Relaxed crystal structures

Au3TaTe4 (P-43m), relaxed in r2SCAN:
{"group": "P-43m", "cell": {"a": 6.288}, "sites": [["Au", "3c", 0, 0.5, 0.5], ["Ta", "1b", 0.5, 0.5, 0.5], ["Te", "4e", 0.2509, 0.2509, 0.2509]]}

Au3NbTe4 (P-43m), relaxed in r2SCAN:
{"group": "P-43m", "cell": {"a": 6.28}, "sites": [["Au", "3c", 0, 0.5, 0.5], ["Nb", "1b", 0.5, 0.5, 0.5], ["Te", "4e", 0.25, 0.25, 0.25]]}

Au3VTe4 (P-43m), relaxed in r2SCAN:
{"group": "P-43m", "cell": {"a": 6.252}, "sites": [["Au", "3c", 0, 0.5, 0.5], ["V", "1b", 0.5, 0.5, 0.5], ["Te", "4e", 0.2559, 0.2559, 0.2559]]}

Au3NbSe4 (P-43m), relaxed in r2SCAN:
{"group": "P-43m", "cell": {"a": 6.062}, "sites": [["Au", "3c", 0, 0.5, 0.5], ["Nb", "1b", 0.5, 0.5, 0.5], ["Se", "4e", 0.261, 0.261, 0.261]]}

Au3NbTe4 (Fmm2), relaxed in r2SCAN:
{"group": "Fmm2", "cell": {"a": 8.687, "b": 8.806, "c": 12.578}, "sites": [["Nb", "4a", 0, 0, 0], ["Au", "8b", 0.25, 0.25, -0.0075], ["Au", "4a", 0, 0, 0.233], ["Te", "8d", 0.2629, 0, 0.1218], ["Te", "8c", 0, 0.2322, 0.8629]]}

Au3NbTe4 (P63/mmc), relaxed in r2SCAN:
{"group": "P6_3/mmc", "cell": {"a": 9.054, "c": 5.67}, "sites": [["Nb", "2a", 0, 0, 0], ["Au", "6g", 0.5, 0, 0], ["Te", "6h", 0.1557, 0.3114, 0.25], ["Te", "2d", "1/3", "2/3", 0.75]]}
